Relaxed point defects in V3GaC (Cmcm)

Each is one defect in a periodic cell, named by the atoms that it adds and removes. Nearby atoms may have rearranged, and its site needn't be the most stable one. Unless it was free, the lattice is the bulk crystal's, which may come from another functional.

Cr in place of one V atom (C16CrGa16V47, net moment 1.3 μB), relaxed in r2SCAN:
80
Lattice="5.9421 0 -7.9382 -5.9421 0 -7.9382 0 10.1712 0" pbc="T T T"
C 0 10.161 -15.872
V 0 3.806 -15.565
Cr 0 0.364 -13.892
Ga -1.442 2.497 -13.892
Ga 1.442 2.497 -13.892
V -1.484 5.489 -13.892
V 1.484 5.489 -13.892
Ga 0 7.582 -13.892
V 0 3.806 -12.218
V -1.487 8.857 -12.22
V 1.487 8.857 -12.22
C -2.966 0.001 -11.909
C 2.966 0.001 -11.909
C -1.488 5.092 -11.904
C 1.488 5.092 -11.904
C 0 10.161 -11.911
V -1.479 1.299 -11.578
V 1.479 1.299 -11.578
V -2.971 6.389 -11.585
V 0 6.397 -11.578
V 2.971 6.389 -11.585
Ga -2.971 2.59 -9.923
Ga 0 2.591 -9.921
Ga 2.971 2.59 -9.923
V -1.487 4.689 -9.919
V 1.487 4.689 -9.919
Ga -1.487 7.67 -9.915
Ga 1.487 7.67 -9.915
V -2.971 9.77 -9.923
V 0 9.769 -9.913
V 2.971 9.77 -9.923
V -4.463 1.299 -8.267
V -1.49 1.303 -8.265
V 1.49 1.303 -8.265
V 4.463 1.299 -8.267
V -2.972 6.389 -8.261
V 0 6.384 -8.261
V 2.972 6.389 -8.261
C -2.977 0.001 -7.936
C 0 0.005 -7.936
C 2.977 0.001 -7.936
C -4.454 5.092 -7.941
C -1.487 5.081 -7.935
C 1.487 5.081 -7.935
C 4.454 5.092 -7.941
V -2.976 3.779 -7.604
V 0 3.778 -7.605
V 2.976 3.779 -7.604
V -4.455 8.857 -7.625
V -1.487 8.874 -7.611
V 1.487 8.874 -7.611
V 4.455 8.857 -7.625
V -3.001 0.417 -5.954
V 0 0.408 -5.954
V 3.001 0.417 -5.954
Ga -1.493 2.494 -5.954
Ga 1.493 2.494 -5.954
V -1.486 5.482 -5.954
V 1.486 5.482 -5.954
Ga -2.968 7.585 -5.954
Ga 0 7.583 -5.954
Ga 2.968 7.585 -5.954
V -2.976 3.779 -4.303
V 0 3.778 -4.302
V 2.976 3.779 -4.303
V -1.487 8.874 -4.296
V 1.487 8.874 -4.296
C 0 0.005 -3.971
C -1.487 5.081 -3.972
C 1.487 5.081 -3.972
V -1.49 1.303 -3.642
V 1.49 1.303 -3.642
V 0 6.384 -3.646
Ga 0 2.591 -1.986
V -1.487 4.689 -1.989
V 1.487 4.689 -1.989
Ga -1.487 7.67 -1.992
Ga 1.487 7.67 -1.992
V 0 9.769 -1.994
V 0 6.397 -0.329
